Relaxed point defects in GaIn3N4 (Cm)

Each is one defect in a periodic cell, named by the atoms that it adds and removes. Nearby atoms may have rearranged, and its site needn't be the most stable one. Unless it was free, the lattice is the bulk crystal's, which may come from another functional.

One N vacancy (Ga9In27N35, charge +3), loosely relaxed in r2SCAN:
71
Lattice="0 10.3472 0 9.8622 0 5.3152 9.1588 5.1736 -5.2744" pbc="T T T"
N 9.245 6.906 -4.252
N 9.248 13.796 -4.255
N 9.203 10.349 -4.223
N 12.223 5.169 -3.613
N 12.195 8.63 -3.612
N 12.194 12.055 -3.611
In 11.085 6.92 -3.104
In 11.063 10.342 -3.089
In 11.086 13.766 -3.102
In 7.761 3.491 -2.681
In 7.761 6.865 -2.679
In 14.044 8.649 -2.599
In 7.701 10.354 -2.623
In 14.043 12.05 -2.597
In 13.757 5.18 -2.226
N 7.816 5.177 -1.334
N 14.161 6.965 -1.251
N 7.831 8.607 -1.336
N 14.152 10.349 -1.294
N 7.832 12.098 -1.34
N 14.159 13.736 -1.251
N 4.593 1.754 -0.962
N 4.593 5.169 -0.965
N 10.937 6.889 -0.952
N 4.593 8.584 -0.96
N 10.933 13.798 -0.951
N 10.914 10.342 -0.939
N 17.267 5.168 -0.837
In 3.395 3.48 -0.408
In 9.779 5.171 -0.404
In 3.398 6.857 -0.406
In 16.135 6.923 -0.35
In 9.8 8.612 -0.399
In 3.489 10.343 -0.406
In 16.117 10.341 -0.376
In 9.798 12.072 -0.401
Ga 6.316 2.178 -0.299
Ga 6.317 8.172 -0.297
In 16.134 13.761 -0.349
Ga 6.325 5.177 -0.053
Ga 12.627 3.429 0.042
Ga 12.631 6.929 0.042
Ga 0.042 10.352 -0.002
Ga 12.652 10.35 -0.021
N 6.408 3.516 1.072
N 12.741 5.179 1.061
N 6.409 6.837 1.076
N 12.718 8.638 1.075
N 12.715 12.065 1.073
N 9.366 1.741 1.67
N 15.718 3.441 1.714
N 9.385 5.169 1.662
N 15.719 6.899 1.713
N 9.37 8.596 1.672
N 15.701 10.344 1.698
In 8.274 3.471 2.212
In 14.605 5.17 2.2
In 8.276 6.868 2.215
In 14.592 8.62 2.171
In 14.589 12.068 2.169
In 8.595 10.342 2.42
In 11.274 1.753 2.706
In 11.245 5.175 2.672
In 11.278 8.601 2.706
N 11.32 3.466 3.977
N 11.32 6.885 3.979
N 11.365 10.351 3.983
N 8.112 3.449 4.345
N 8.111 6.887 4.348
Ga 9.842 3.473 5.272
Ga 9.841 6.881 5.275

One N vacancy (Ga9In27N35, charge +1), loosely relaxed in r2SCAN:
71
Lattice="0 10.3472 0 9.8622 0 5.3152 9.1588 5.1736 -5.2744" pbc="T T T"
N 9.242 6.884 -4.223
N 9.215 10.351 -4.232
N 9.241 13.818 -4.225
N 12.193 8.597 -3.606
N 12.19 12.096 -3.607
In 11.121 6.841 -3.118
In 11.074 10.344 -3.095
In 11.11 13.844 -3.111
In 7.729 3.454 -2.61
In 14.062 5.179 -2.614
In 7.732 6.902 -2.609
In 14.073 8.64 -2.601
In 7.722 10.351 -2.608
In 14.071 12.064 -2.602
N 7.812 5.177 -1.32
N 14.132 6.89 -1.328
N 7.813 8.624 -1.312
N 14.162 10.352 -1.299
N 7.813 12.077 -1.314
N 14.132 13.815 -1.33
N 4.595 5.172 -0.951
N 10.942 6.871 -0.979
N 10.939 13.814 -0.972
N 4.568 8.639 -0.918
N 10.935 10.342 -0.95
N 4.573 12.054 -0.924
In 3.44 3.457 -0.413
In 9.768 5.17 -0.388
In 3.439 6.885 -0.413
In 16.108 6.893 -0.378
In 9.794 8.614 -0.407
In 16.133 10.345 -0.365
In 9.793 12.071 -0.405
In 16.108 13.794 -0.382
In 3.431 10.349 -0.318
Ga 6.328 1.741 -0.024
Ga 6.333 5.176 -0.022
Ga 12.661 6.896 -0.005
Ga 6.326 8.613 -0.023
Ga 12.667 10.352 -0.012
Ga 12.662 13.805 -0.004
N 6.403 3.454 1.06
N 12.741 5.177 1.071
N 6.403 6.899 1.06
N 12.735 8.623 1.065
N 6.373 10.35 1.054
N 12.736 12.079 1.065
N 9.383 1.716 1.672
N 15.717 3.441 1.696
N 9.378 5.17 1.683
N 15.715 6.909 1.704
N 9.388 8.623 1.669
N 15.712 10.346 1.706
In 8.27 3.442 2.2
In 14.61 5.173 2.209
In 8.271 6.9 2.199
In 14.592 8.632 2.224
In 8.262 10.343 2.188
In 14.594 12.063 2.222
In 11.251 1.724 2.697
In 11.247 5.177 2.691
In 11.253 8.63 2.697
N 11.338 3.452 3.983
N 11.338 6.902 3.983
N 11.352 10.349 4.021
N 8.1 10.345 4.341
N 8.11 3.437 4.355
N 8.113 6.906 4.355
Ga 9.856 3.451 5.276
Ga 9.857 6.901 5.276
Ga 9.826 10.352 5.272

One N vacancy (Ga9In27N35, charge +2, atomic moments summing to 0.6 μB), loosely relaxed in r2SCAN:
71
Lattice="0 10.3472 0 9.8622 0 5.3152 9.1588 5.1736 -5.2744" pbc="T T T"
N 9.267 6.899 -4.242
N 9.208 10.35 -4.218
N 9.272 13.801 -4.243
N 12.196 8.628 -3.608
N 12.197 12.057 -3.606
In 11.124 6.889 -3.088
In 11.068 10.342 -3.082
In 11.124 13.795 -3.085
In 7.772 3.489 -2.675
In 7.771 6.872 -2.671
In 14.048 8.64 -2.587
In 7.699 10.353 -2.621
In 14.049 12.059 -2.584
In 14.065 5.175 -2.444
N 7.814 5.179 -1.331
N 14.167 6.938 -1.267
N 7.831 8.611 -1.331
N 14.151 10.348 -1.288
N 7.834 12.098 -1.339
N 14.163 13.758 -1.262
N 4.597 1.753 -0.956
N 4.58 5.171 -0.96
N 4.596 8.587 -0.954
N 17.279 5.171 -0.857
N 10.93 6.89 -0.943
N 10.914 10.342 -0.936
N 10.928 13.794 -0.941
In 3.39 3.471 -0.409
In 9.779 5.169 -0.398
In 3.392 6.869 -0.406
In 9.797 8.614 -0.381
In 3.485 10.343 -0.399
In 16.117 10.343 -0.367
In 9.796 12.07 -0.381
Ga 6.322 2.136 -0.259
In 16.136 6.913 -0.349
In 16.134 13.774 -0.35
Ga 6.322 8.226 -0.246
Ga 12.644 3.45 0.015
Ga 6.319 5.178 -0.05
Ga 12.648 6.9 0.012
Ga 12.651 10.349 -0.012
N 6.41 3.519 1.079
N 12.747 5.176 1.069
N 6.409 6.835 1.083
N 12.705 8.625 1.075
N 12.699 12.071 1.077
N 9.316 1.692 1.682
N 15.725 3.439 1.72
N 9.385 5.168 1.672
N 15.726 6.903 1.72
N 9.326 8.642 1.683
N 3.137 10.342 1.684
N 15.692 10.344 1.707
In 8.28 3.461 2.22
In 14.61 5.172 2.205
In 8.283 6.877 2.221
In 14.579 8.616 2.178
In 14.576 12.072 2.176
In 8.237 10.337 2.283
In 11.216 1.714 2.698
In 11.252 5.177 2.675
In 11.224 8.638 2.699
N 11.313 3.45 3.966
N 11.316 6.901 3.968
N 11.383 10.35 3.998
N 8.112 3.452 4.359
N 8.112 6.888 4.36
Ga 9.848 3.465 5.28
Ga 9.849 6.89 5.28
Ga 9.893 10.349 5.284

One Ga vacancy (Ga8In27N36, charge -3), relaxed in r2SCAN:
71
Lattice="0 10.3472 0 9.8622 0 5.3152 9.1588 5.1736 -5.2744" pbc="T T T"
Ga 9.139 8.647 -5.26
Ga 9.137 12.062 -5.261
N 9.207 10.356 -4.244
N 9.207 7.243 -4.006
N 9.206 13.484 -4.024
N 12.248 5.171 -3.579
N 12.224 8.632 -3.608
N 12.22 12.057 -3.608
In 11.06 6.884 -3.146
In 11.065 10.343 -3.124
In 11.061 13.806 -3.145
In 7.716 3.433 -2.609
In 7.716 6.93 -2.6
In 14.069 8.626 -2.583
In 7.746 10.352 -2.607
In 14.065 12.077 -2.585
In 14.132 5.18 -2.543
N 7.794 5.179 -1.314
N 14.149 6.929 -1.29
N 7.795 8.65 -1.269
N 14.155 10.352 -1.293
N 7.798 12.059 -1.277
N 14.141 13.773 -1.293
N 4.586 5.172 -0.96
N 10.932 6.88 -0.958
N 10.93 10.344 -0.959
N 10.931 13.807 -0.957
N 4.617 1.754 -0.948
N 4.614 8.589 -0.948
In 3.431 3.444 -0.41
In 9.776 5.171 -0.415
In 3.428 6.898 -0.41
In 16.173 6.88 -0.365
In 9.789 8.605 -0.423
In 3.489 10.346 -0.393
In 16.118 10.344 -0.367
In 9.787 12.083 -0.424
In 16.161 13.806 -0.37
Ga 6.319 5.179 -0.019
Ga 12.661 6.906 -0.032
Ga 6.321 8.634 -0.007
Ga 12.658 10.35 -0.002
Ga 6.325 12.075 -0.011
Ga 12.659 13.793 -0.031
N 12.731 8.605 1.032
N 6.367 10.356 1.033
N 12.731 12.095 1.032
N 6.405 3.463 1.07
N 12.734 5.177 1.06
N 6.404 6.895 1.071
N 9.388 1.735 1.652
N 15.693 3.433 1.704
N 9.375 5.173 1.667
N 15.696 6.911 1.707
N 9.389 8.61 1.652
N 15.714 10.345 1.712
In 8.271 3.442 2.204
In 14.603 5.173 2.195
In 8.271 6.905 2.205
In 14.561 8.63 2.211
In 8.263 10.346 2.156
In 14.561 12.061 2.212
In 11.236 1.712 2.712
In 11.245 5.18 2.684
In 11.237 8.649 2.712
N 11.655 10.354 3.758
N 11.325 3.469 3.984
N 11.323 6.891 3.983
N 7.832 10.342 4.157
N 8.115 3.467 4.344
N 8.111 6.876 4.344

One Ga vacancy (Ga8In27N36, charge -2, atomic moments summing to 0.7 μB), loosely relaxed in r2SCAN:
71
Lattice="0 10.3472 0 9.8622 0 5.3152 9.1588 5.1736 -5.2744" pbc="T T T"
N 9.207 10.347 -4.209
N 9.217 7.28 -4.005
N 9.206 13.443 -4.014
N 12.236 5.168 -3.591
N 12.218 8.635 -3.618
N 12.221 12.057 -3.615
In 11.096 6.888 -3.127
In 11.081 10.347 -3.108
In 11.08 13.796 -3.131
In 7.695 3.424 -2.588
In 14.12 5.177 -2.551
In 7.687 6.923 -2.584
In 14.067 8.626 -2.592
In 7.721 10.354 -2.596
In 14.068 12.077 -2.59
N 7.799 5.176 -1.316
N 14.142 6.928 -1.298
N 7.805 8.643 -1.28
N 14.146 10.35 -1.299
N 7.803 12.055 -1.273
N 14.146 13.776 -1.297
N 4.618 1.754 -0.953
N 4.59 5.174 -0.969
N 10.927 6.89 -0.96
N 4.618 8.59 -0.956
N 10.925 10.346 -0.955
N 10.932 13.802 -0.958
In 3.436 3.449 -0.421
In 9.781 5.17 -0.413
In 3.435 6.897 -0.418
In 16.158 6.878 -0.38
In 9.791 8.612 -0.404
In 3.505 10.345 -0.4
In 16.103 10.345 -0.368
In 9.79 12.081 -0.408
In 16.16 13.808 -0.375
Ga 6.323 1.729 -0.005
Ga 6.316 5.179 -0.02
Ga 12.659 6.906 -0.027
Ga 6.324 8.626 -0.007
Ga 12.653 10.351 -0.006
Ga 12.662 13.796 -0.03
N 12.722 8.612 1.043
N 6.372 10.351 1.037
N 12.728 12.091 1.038
N 6.404 3.464 1.066
N 12.736 5.177 1.054
N 6.405 6.894 1.066
N 9.384 1.734 1.661
N 15.696 3.432 1.699
N 9.377 5.174 1.663
N 15.697 6.91 1.696
N 9.386 8.613 1.663
N 15.707 10.344 1.71
In 8.27 3.445 2.195
In 14.603 5.171 2.187
In 8.27 6.903 2.2
In 14.564 8.626 2.206
In 8.261 10.347 2.175
In 14.564 12.064 2.208
In 11.239 1.716 2.706
In 11.249 5.185 2.669
In 11.234 8.654 2.72
N 11.623 10.363 3.802
N 11.328 3.476 3.974
N 11.326 6.887 3.98
N 7.901 10.344 4.203
N 8.104 3.47 4.338
N 8.106 6.87 4.341
Ga 9.838 3.507 5.274
Ga 9.837 6.859 5.289

One In vacancy (Ga9In26N36, charge -3), loosely relaxed in r2SCAN:
71
Lattice="0 10.3472 0 9.8622 0 5.3152 9.1588 5.1736 -5.2744" pbc="T T T"
N 9.243 6.906 -4.233
N 9.218 10.348 -4.235
N 9.235 13.79 -4.235
N 12.221 5.165 -3.559
N 12.189 8.623 -3.614
N 12.184 12.063 -3.615
In 11.157 6.842 -3.071
In 11.087 10.342 -3.09
In 11.144 13.842 -3.076
In 7.748 3.465 -2.643
In 7.752 6.882 -2.646
In 14.063 8.539 -2.59
In 7.725 10.349 -2.614
In 14.056 12.164 -2.59
N 7.846 8.592 -1.375
N 14.129 10.352 -1.351
N 7.845 12.102 -1.372
N 7.818 5.174 -1.318
N 14.149 7.005 -1.198
N 14.148 13.701 -1.2
N 4.578 5.168 -0.954
N 4.598 8.604 -0.992
N 4.599 12.079 -0.988
N 10.915 6.906 -0.912
N 10.923 10.341 -0.937
N 10.914 13.777 -0.913
In 3.441 3.428 -0.406
In 9.788 5.168 -0.39
In 3.44 6.908 -0.407
In 16.067 6.858 -0.415
In 9.767 8.622 -0.371
In 16.082 10.337 -0.414
In 9.768 12.06 -0.37
In 16.068 13.823 -0.412
In 3.541 10.341 -0.274
Ga 6.345 8.654 -0.059
Ga 6.345 12.043 -0.054
Ga 6.322 5.175 -0.023
Ga 12.687 6.9 -0.028
Ga 12.674 10.348 -0.016
Ga 12.684 13.801 -0.028
N 6.515 10.347 0.83
N 6.399 3.446 1.031
N 6.396 6.906 1.032
N 12.718 5.177 1.098
N 12.696 8.648 1.105
N 12.701 12.051 1.101
N 9.353 1.699 1.707
N 15.727 3.451 1.702
N 9.359 5.169 1.688
N 15.73 6.883 1.701
N 9.35 8.638 1.705
N 15.717 10.341 1.679
In 8.246 3.433 2.202
In 14.598 5.168 2.202
In 8.244 6.904 2.201
In 14.588 8.609 2.176
In 8.114 10.344 2.187
In 14.588 12.071 2.18
In 11.229 1.692 2.715
In 11.234 5.176 2.696
In 11.225 8.663 2.718
N 11.328 3.449 3.985
N 11.325 6.903 3.986
N 11.388 10.351 4.024
N 8.107 3.438 4.356
N 8.102 6.893 4.355
N 8.147 10.34 4.359
Ga 9.839 3.44 5.284
Ga 9.835 6.908 5.283
Ga 9.886 10.35 5.285

One In vacancy (Ga9In26N36, charge -2, atomic moments summing to 0.7 μB), loosely relaxed in r2SCAN:
71
Lattice="0 10.3472 0 9.8622 0 5.3152 9.1588 5.1736 -5.2744" pbc="T T T"
N 9.22 6.903 -4.244
N 9.216 10.346 -4.239
N 9.24 13.792 -4.237
N 12.204 5.192 -3.551
N 12.178 8.627 -3.622
N 12.19 12.068 -3.612
In 11.117 6.864 -3.08
In 11.08 10.352 -3.092
In 11.146 13.843 -3.07
In 7.751 3.461 -2.64
In 7.739 6.885 -2.64
In 7.727 10.35 -2.612
In 14.065 12.16 -2.602
N 7.838 8.594 -1.372
N 7.848 12.1 -1.369
N 7.812 5.174 -1.323
N 14.14 10.332 -1.345
N 14.144 7.073 -1.157
N 14.156 13.678 -1.183
N 4.578 5.17 -0.955
N 4.597 8.605 -0.982
N 4.601 12.083 -0.987
N 10.902 6.903 -0.916
N 10.925 10.337 -0.94
N 10.916 13.779 -0.91
In 3.435 3.43 -0.419
In 9.775 5.161 -0.392
In 16.128 6.849 -0.395
In 3.439 6.907 -0.407
In 9.76 8.626 -0.374
In 16.099 10.344 -0.404
In 9.772 12.058 -0.372
In 16.088 13.804 -0.401
In 3.551 10.347 -0.269
Ga 6.343 8.656 -0.053
Ga 6.347 12.04 -0.06
Ga 6.322 5.179 -0.029
Ga 12.623 6.885 0.017
Ga 12.667 10.346 -0.018
Ga 12.671 13.789 -0.016
N 6.499 10.35 0.845
N 6.406 3.444 1.027
N 6.399 6.905 1.035
N 12.719 5.168 1.092
N 12.713 8.632 1.087
N 12.704 12.043 1.097
N 9.359 1.697 1.706
N 15.731 3.452 1.703
N 9.361 5.169 1.686
N 15.717 6.888 1.69
N 9.362 8.636 1.705
N 15.719 10.343 1.681
In 8.256 3.432 2.194
In 14.601 5.164 2.205
In 8.251 6.904 2.197
In 14.593 8.619 2.193
In 8.127 10.34 2.168
In 14.591 12.072 2.183
In 4.9 3.41 2.625
In 11.23 5.171 2.699
In 11.232 8.657 2.719
In 11.232 12.032 2.715
N 11.323 3.443 3.981
N 11.332 6.899 3.981
N 11.396 10.345 4.025
N 8.098 3.437 4.349
N 8.142 10.327 4.345
N 8.113 6.891 4.352
Ga 9.839 3.443 5.28
Ga 9.847 6.906 5.282
Ga 9.888 10.342 5.28

One interstitial N atom (Ga9In27N37, charge +1, atomic moments summing to 1.5 μB), loosely relaxed in r2SCAN:
73
Lattice="0 10.3472 0 9.8622 0 5.3152 9.1588 5.1736 -5.2744" pbc="T T T"
N 9.201 6.896 -4.273
N 9.239 10.334 -4.266
N 9.236 13.806 -4.263
N 12.19 5.179 -3.638
N 12.188 12.073 -3.624
In 11.063 6.899 -3.128
In 11.071 10.326 -3.117
In 11.069 13.819 -3.115
In 7.712 6.9 -2.664
In 7.735 10.381 -2.696
In 7.736 13.765 -2.693
In 14.052 5.176 -2.631
In 14.052 8.631 -2.633
In 13.811 12.084 -2.3
N 7.831 5.139 -1.412
N 7.831 8.66 -1.413
N 7.804 12.072 -1.362
N 14.142 6.905 -1.343
N 14.118 10.29 -1.249
N 14.11 13.871 -1.237
N 4.538 5.128 -1.038
N 10.901 6.893 -0.98
N 4.534 8.666 -1.044
N 10.913 10.341 -0.966
N 4.576 12.069 -0.994
N 10.91 13.795 -0.963
N 17.3 12.065 -0.813
In 3.4 3.418 -0.442
In 9.764 5.173 -0.421
In 3.485 6.896 -0.419
In 16.109 6.887 -0.421
In 9.766 8.615 -0.422
In 16.116 10.333 -0.399
In 3.399 10.375 -0.44
In 9.764 12.066 -0.428
In 16.111 13.793 -0.395
Ga 6.298 4.964 -0.261
Ga 6.293 8.838 -0.271
Ga 12.64 6.902 -0.055
Ga 6.31 12.072 -0.08
Ga 12.609 3.493 0.021
Ga 0.031 6.897 -0.001
Ga 12.614 10.312 0.014
N 6.323 6.893 0.504
N 6.385 3.444 0.998
N 12.704 5.203 1.05
N 12.706 8.603 1.045
N 6.381 10.356 0.995
N 12.705 12.074 1.05
N 9.34 1.719 1.641
N 3.032 3.444 1.634
N 15.703 3.441 1.673
N 9.394 5.153 1.659
N 15.703 6.892 1.656
N 9.401 8.641 1.658
N 15.703 10.346 1.668
N 6.472 6.966 1.788
In 14.583 5.168 2.131
In 14.583 8.619 2.125
In 8.245 3.448 2.159
In 8.241 10.336 2.157
In 14.58 12.066 2.17
In 8.551 6.899 2.411
In 11.204 1.723 2.654
In 11.275 5.16 2.689
In 11.278 8.64 2.686
N 11.311 3.434 3.955
N 11.345 6.9 3.973
N 11.31 10.362 3.957
N 8.093 3.442 4.307
N 8.092 10.332 4.306
Ga 9.829 3.441 5.24
Ga 9.827 10.35 5.241

One interstitial N atom (Ga9In27N37, charge +3), loosely relaxed in r2SCAN:
73
Lattice="0 10.3472 0 9.8622 0 5.3152 9.1588 5.1736 -5.2744" pbc="T T T"
N 9.184 6.901 -4.253
N 9.244 10.335 -4.279
N 9.242 13.809 -4.274
N 12.182 5.186 -3.631
N 12.18 8.603 -3.632
In 11.043 6.893 -3.113
In 11.066 10.309 -3.123
In 11.067 13.83 -3.123
In 7.692 6.9 -2.652
In 7.753 10.401 -2.726
In 7.753 13.75 -2.721
In 14.031 5.197 -2.624
In 14.03 8.611 -2.624
In 13.679 12.08 -2.2
N 7.811 5.133 -1.383
N 7.811 8.669 -1.384
N 7.805 12.074 -1.363
N 14.139 6.903 -1.328
N 14.131 10.285 -1.263
N 14.135 13.871 -1.261
N 4.552 5.119 -1.008
N 10.889 6.892 -0.966
N 4.553 8.67 -1.009
N 10.919 10.344 -0.972
N 4.584 12.066 -0.991
N 10.922 13.79 -0.972
N 17.279 12.066 -0.805
In 3.375 3.394 -0.425
Ga 6.281 4.681 -0.371
In 9.773 5.162 -0.421
In 3.451 6.895 -0.439
In 16.104 6.892 -0.406
In 9.773 8.621 -0.419
Ga 6.28 9.13 -0.377
In 16.115 10.322 -0.384
In 3.373 10.393 -0.425
In 9.768 12.068 -0.427
In 16.117 13.809 -0.382
Ga 12.634 6.901 -0.054
Ga 6.316 12.076 -0.068
Ga 12.61 3.496 0.026
Ga 0.036 6.898 0.013
Ga 12.608 10.304 0.027
N 6.357 6.893 0.451
N 6.389 3.395 1.028
N 12.711 5.194 1.045
N 12.708 8.605 1.045
N 6.39 10.41 1.026
N 12.714 12.075 1.037
N 3.027 6.894 1.632
N 6.483 6.935 1.578
N 9.355 12.069 1.638
N 15.704 3.446 1.685
N 9.394 5.141 1.658
N 15.693 6.895 1.67
N 9.391 8.654 1.659
N 15.702 10.344 1.683
In 14.583 5.173 2.129
In 14.58 8.617 2.127
In 8.26 3.435 2.178
In 8.257 10.358 2.18
In 14.578 12.069 2.173
In 8.736 6.896 2.5
In 11.216 1.723 2.646
In 11.298 5.127 2.684
In 11.295 8.675 2.684
N 11.327 6.901 3.947
N 11.309 3.425 3.958
N 11.306 10.373 3.963
N 8.089 3.443 4.314
N 8.089 10.343 4.316
Ga 9.824 3.431 5.239
Ga 9.821 10.368 5.246

One interstitial N atom (Ga9In27N37, charge -1), loosely relaxed in r2SCAN:
73
Lattice="0 10.3472 0 9.8622 0 5.3152 9.1588 5.1736 -5.2744" pbc="T T T"
Ga 9.066 12.122 -5.214
N 9.21 6.908 -4.241
N 9.186 10.334 -4.218
N 9.127 13.869 -4.147
N 12.194 8.601 -3.627
N 12.27 12.029 -3.58
N 12.196 15.492 -3.63
In 11.076 13.739 -3.193
In 11.081 6.873 -3.124
In 11.085 10.342 -3.138
In 7.668 3.48 -2.57
In 7.719 6.9 -2.618
In 14.067 8.617 -2.622
In 7.705 10.334 -2.604
N 14.208 13.787 -1.355
N 7.844 5.195 -1.306
N 14.175 6.893 -1.34
N 7.856 8.618 -1.319
N 14.193 10.338 -1.341
N 7.803 12.07 -1.323
N 10.947 6.887 -0.969
N 4.674 8.659 -0.956
N 10.937 10.35 -0.983
N 4.59 12.059 -0.964
N 10.95 13.77 -1.011
N 4.679 5.125 -0.934
N 1.48 7.461 -0.813
In 3.454 3.453 -0.428
In 9.821 5.148 -0.442
In 3.61 6.903 -0.374
In 16.123 6.881 -0.381
In 9.825 8.615 -0.409
In 3.435 10.32 -0.433
In 16.124 10.318 -0.372
In 9.788 12.069 -0.435
In 16.133 13.802 -0.367
Ga 12.688 10.366 -0.077
Ga 12.702 13.771 -0.102
Ga 6.385 5.158 -0.008
Ga 12.683 6.897 -0.043
Ga 6.382 8.644 -0.027
Ga 6.322 12.065 -0.029
N 12.792 5.115 0.92
N 6.449 6.904 1.046
N 12.762 8.68 0.956
N 12.757 12.077 1.016
N 6.42 3.43 1.059
N 6.432 10.356 1.056
N 9.371 5.143 1.638
N 9.4 12.068 1.645
N 15.686 3.456 1.696
N 15.707 6.884 1.691
N 9.404 8.617 1.668
N 15.703 10.318 1.695
In 8.269 3.424 2.189
In 14.543 5.185 2.222
In 8.312 6.889 2.202
In 14.547 8.589 2.202
In 8.292 10.346 2.188
In 14.603 12.056 2.195
In 11.289 5.06 2.525
In 11.289 8.702 2.635
In 4.912 10.339 2.647
In 11.27 1.755 2.65
In 4.975 6.887 2.668
N 12.047 6.8 3.281
N 11.338 3.462 3.974
N 11.345 10.428 3.956
N 8.119 3.429 4.336
N 8.125 10.341 4.334
N 8.091 6.879 4.353
Ga 9.85 3.452 5.267
Ga 9.86 10.346 5.267

One interstitial N atom (Ga9In27N37, charge -3), loosely relaxed in r2SCAN:
73
Lattice="0 10.3472 0 9.8622 0 5.3152 9.1588 5.1736 -5.2744" pbc="T T T"
N 9.255 6.902 -4.231
N 9.133 10.314 -4.171
N 9.131 13.837 -4.169
N 12.194 5.173 -3.592
N 12.195 8.62 -3.594
In 11.065 10.379 -3.18
In 11.065 13.76 -3.18
In 11.095 6.897 -3.046
In 7.656 3.506 -2.568
In 14.054 5.2 -2.551
In 7.778 6.907 -2.562
In 14.057 8.604 -2.556
In 7.657 10.303 -2.57
N 14.158 10.404 -1.406
N 14.158 13.741 -1.407
N 7.882 5.181 -1.255
N 7.883 8.631 -1.251
N 7.741 12.077 -1.325
N 14.173 6.903 -1.226
N 10.883 10.416 -1.049
N 10.879 13.725 -1.049
N 4.661 5.139 -0.903
N 10.986 6.898 -0.89
N 4.663 8.659 -0.899
N 4.585 12.07 -0.946
N 17.144 12.071 -0.882
In 3.388 6.898 -0.607
In 3.463 3.464 -0.4
In 9.892 5.15 -0.356
In 16.169 6.898 -0.359
In 9.892 8.645 -0.354
In 3.463 10.332 -0.397
In 16.05 10.32 -0.362
In 9.708 12.07 -0.432
In 16.048 13.82 -0.361
Ga 12.64 10.459 -0.138
Ga 12.639 13.69 -0.139
Ga 6.308 1.729 0.013
Ga 6.363 5.178 0.004
Ga 6.364 8.632 0.008
Ga 18.835 12.078 0.111
Ga 12.705 6.9 0.231
N 12.684 4.919 0.859
N 12.685 8.881 0.864
N 12.742 12.074 1.019
N 6.427 3.437 1.105
N 6.502 6.903 1.056
N 6.424 10.37 1.11
N 3.056 6.896 1.545
N 9.404 1.722 1.669
N 15.659 3.494 1.718
N 9.445 5.177 1.713
N 15.841 6.903 1.699
N 9.446 8.616 1.715
N 15.66 10.307 1.717
In 8.314 3.464 2.204
In 14.488 5.268 2.185
In 14.491 8.534 2.191
In 8.313 10.328 2.207
In 14.587 12.073 2.197
In 8.336 6.897 2.255
N 13.001 6.903 2.434
In 4.931 6.9 2.533
In 11.378 5.288 2.692
In 11.38 8.512 2.695
In 11.289 12.073 2.672
N 11.355 3.47 3.978
N 11.355 10.331 3.978
N 11.085 6.896 4.199
N 8.123 3.467 4.344
N 8.123 10.327 4.347
Ga 9.86 3.467 5.278
Ga 9.861 10.337 5.279

One interstitial N atom (Ga9In27N37, charge +2, atomic moments summing to 0.7 μB), loosely relaxed in r2SCAN:
73
Lattice="0 10.3472 0 9.8622 0 5.3152 9.1588 5.1736 -5.2744" pbc="T T T"
N 9.196 6.896 -4.27
N 9.237 10.337 -4.271
N 9.233 13.806 -4.266
N 12.187 5.181 -3.637
N 12.185 8.614 -3.637
N 12.182 12.072 -3.631
In 11.056 6.897 -3.123
In 11.062 10.318 -3.117
In 11.062 13.827 -3.117
In 7.706 6.906 -2.667
In 7.739 10.394 -2.705
In 7.74 13.766 -2.696
In 14.046 5.183 -2.634
In 14.043 8.617 -2.633
In 13.729 12.072 -2.239
N 7.821 5.15 -1.397
N 7.83 8.667 -1.409
N 7.803 12.077 -1.362
N 14.142 6.899 -1.338
N 14.123 10.284 -1.256
N 14.119 13.86 -1.256
N 4.535 5.131 -1.026
N 10.898 6.893 -0.975
N 4.543 8.659 -1.025
N 10.919 10.343 -0.967
N 4.577 12.067 -0.994
N 10.914 13.794 -0.966
N 17.287 12.066 -0.813
In 3.391 3.408 -0.436
In 9.768 5.17 -0.421
In 3.454 6.896 -0.431
In 16.109 6.889 -0.418
In 9.772 8.619 -0.425
In 16.116 10.325 -0.395
In 3.391 10.38 -0.436
In 9.765 12.066 -0.43
In 16.111 13.802 -0.389
Ga 6.285 4.87 -0.298
Ga 6.298 8.941 -0.306
Ga 12.639 6.899 -0.057
Ga 6.311 12.075 -0.081
Ga 12.607 3.491 0.023
Ga 0.032 6.898 0.013
Ga 12.613 10.303 0.023
N 6.366 6.908 0.508
N 6.383 3.43 1.003
N 12.71 5.195 1.043
N 12.712 8.601 1.046
N 6.386 10.375 1.001
N 12.707 12.072 1.043
N 9.345 1.722 1.638
N 15.703 3.445 1.678
N 9.392 5.15 1.661
N 6.478 6.947 1.716
N 15.7 6.894 1.658
N 9.397 8.648 1.656
N 15.702 10.348 1.67
In 14.585 5.172 2.13
In 14.588 8.619 2.129
In 8.247 3.443 2.164
In 8.245 10.348 2.164
In 14.577 12.068 2.17
In 8.667 6.901 2.469
In 11.206 1.722 2.65
In 11.29 5.135 2.684
In 11.291 8.657 2.681
N 11.31 3.427 3.957
N 11.325 6.898 3.955
N 11.31 10.364 3.958
N 8.093 3.442 4.307
N 8.091 10.334 4.308
Ga 9.826 3.438 5.239
Ga 9.824 10.354 5.241
